Relaxed surfaces of RuBeSi (Fdd2)

Miller indices refer to the conventional cell with roughly a = 8.1 Å, b = 4.3 Å, c = 7.6 Å. A slab's termination, or an adsorbate's site, needn't be the most stable one. Unless it was free, the lattice is the bulk crystal's, which may come from another functional.

A (100) slab (8 Be, 8 Ru and 8 Si atoms), relaxed in r2SCAN:
24
Lattice="4.3529 0 0 -2.1764 3.7734 0 0 0 28.6538" pbc="T T F"
Si 3.275 0.647 7.167
Be -1.064 3.169 7.203
Ru 1.09 1.896 7.255
Be -0.009 1.288 9.222
Si 2.178 2.571 9.229
Ru 2.174 0.003 9.256
Si 1.084 0.681 11.277
Ru 3.261 1.887 11.28
Be 1.085 3.172 11.275
Be 2.172 1.286 13.31
Si -0.005 2.569 13.31
Ru 2.171 3.772 13.311
Si 3.26 0.682 15.344
Ru 1.083 1.885 15.343
Be -1.093 3.173 15.344
Ru 2.173 0 17.374
Be -0.004 1.285 17.379
Si 2.172 2.568 17.377
Si 1.09 0.684 19.425
Ru 3.263 1.889 19.397
Be 1.079 3.175 19.431
Ru 0.002 0.009 21.399
Be 2.2 1.283 21.451
Si 0.01 2.533 21.487

A (113) slab (10 Be, 10 Ru and 10 Si atoms), relaxed in r2SCAN with the first 12 atoms held:
30
Lattice="4.6126 0 0 1.5317 6.8832 0 0 0 23.407" pbc="T T F"
Ru 1.279 0.572 9.84
Si 4.865 2.837 9.885
Be 3.838 5.145 9.864
Be 1.532 4.111 11.442
Ru 5.117 6.421 11.418
Si 2.559 1.802 11.463
Ru 3.838 3.782 11.944
Be 4.865 1.471 11.968
Si 2.811 6.046 11.989
Be 2.559 0.437 13.546
Ru 1.532 2.748 13.522
Si 5.117 5.012 13.567
Ru 4.547 0.02 7.334
Be 2.501 4.534 7.341
Si 3.743 2.245 7.367
Si 3.77 6.449 7.696
Be 1.344 1.896 7.799
Ru 4.838 4.28 7.812
Be 3.555 0.857 9.304
Ru 2.552 3.197 9.326
Si 1.536 5.491 9.377
Ru 0.258 0.118 14.047
Si 3.845 2.399 14.09
Be 2.81 4.661 14.076
Ru 4.127 5.945 15.582
Si 1.613 1.338 15.669
Be 5.105 3.605 15.683
Be 3.826 1.011 16.026
Ru 2.83 3.297 16.055
Si 1.795 5.51 16.113

A (111) slab (20 Be, 20 Ru and 20 Si atoms), relaxed in r2SCAN with the first 32 atoms held:
60
Lattice="5.5477 0 0 -0.4147 7.0394 0 0 0 31.5245" pbc="T T F"
Be 4.674 0.606 11.76
Be 1.693 4.126 11.76
Ru 2.776 2.02 12.032
Ru -0.206 5.54 12.032
Ru 0.002 2.693 12.887
Ru 2.568 6.213 12.887
Si 1.028 0.54 13.197
Si 3.594 4.059 13.197
Si 3.802 1.213 14.052
Si 0.82 4.732 14.052
Be 1.9 2.625 14.326
Be 4.467 6.144 14.326
Be 4.674 3.298 15.181
Be 1.693 6.817 15.181
Ru 0.209 1.192 15.453
Ru 2.776 4.712 15.453
Ru 2.983 1.865 16.308
Ru 0.002 5.385 16.308
Si 1.028 3.231 16.617
Si 3.594 6.751 16.617
Si 1.235 0.385 17.473
Si 3.802 3.904 17.473
Be 4.881 1.797 17.746
Be 1.9 5.316 17.746
Be 2.108 2.469 18.602
Be 4.674 5.989 18.602
Ru 3.19 0.364 18.873
Ru 0.209 3.884 18.873
Ru 0.416 1.037 19.729
Ru 2.983 4.557 19.729
Si 4.009 2.403 20.038
Si 1.028 5.923 20.038
Si 3.351 2.493 7.326
Be 1.413 3.558 7.531
Be 4.611 0.658 7.685
Be 1.457 1.364 8.276
Be 4.22 4.989 8.362
Ru 5.284 2.834 8.692
Ru 2.377 6.47 8.668
Ru 0.003 0.003 9.527
Ru 2.567 3.576 9.482
Si 0.608 4.915 9.666
Si 3.529 1.375 9.773
Si 3.393 5.589 10.622
Si 0.812 2.024 10.658
Be 4.496 3.475 10.901
Be 1.481 6.968 10.9
Si 1.242 3.04 20.902
Si 3.836 6.589 20.901
Be 2.34 0.934 21.139
Be 4.911 4.461 21.122
Be 2.112 5.124 21.929
Be 5.072 1.628 22.109
Ru 3.207 3.007 22.256
Ru 0.245 6.554 22.261
Ru 3.387 0.154 23.113
Ru 0.425 3.713 23.075
Si 4.07 5.086 23.24
Si 1.509 1.609 23.287
Si 1.534 5.539 24.085

A (201) slab (12 Be, 12 Ru and 12 Si atoms), relaxed in r2SCAN with the first 14 atoms held:
36
Lattice="4.3529 0 0 -2.1764 8.5728 0 0 0 25.4467" pbc="T T F"
Si -1.088 4.885 10.79
Be 2.176 1.131 11.077
Ru 1.088 5.945 11.361
Si 0 2.26 11.685
Be -1.088 7.078 11.972
Ru 2.176 3.319 12.256
Si 1.088 8.207 12.58
Be 0 4.452 12.867
Ru 1.088 0.694 13.151
Si 2.176 5.582 13.475
Be 3.265 1.827 13.762
Ru 0 6.641 14.046
Si 1.088 2.956 14.37
Be 2.176 7.774 14.657
Si 1.043 7.042 7.395
Ru -1.149 7.982 7.87
Si 2.234 4.375 8.215
Be 3.242 0.587 8.446
Ru 0.053 5.309 8.698
Si 1.081 1.565 8.944
Be 2.218 6.466 9.335
Ru 3.266 2.634 9.55
Si 0.015 7.529 9.888
Be 1.072 3.72 10.154
Ru 0.004 0.018 10.502
Ru 3.281 4.007 14.912
Si 2.197 0.385 15.31
Be 1.06 5.126 15.599
Ru -0.013 1.385 15.827
Si -1.137 6.231 16.168
Be 2.216 2.515 16.489
Ru 1.068 7.286 16.664
Si 0.037 3.383 17.098
Be -1.223 8.321 17.065
Ru 2.243 4.609 17.532
Be 0.177 5.518 17.81
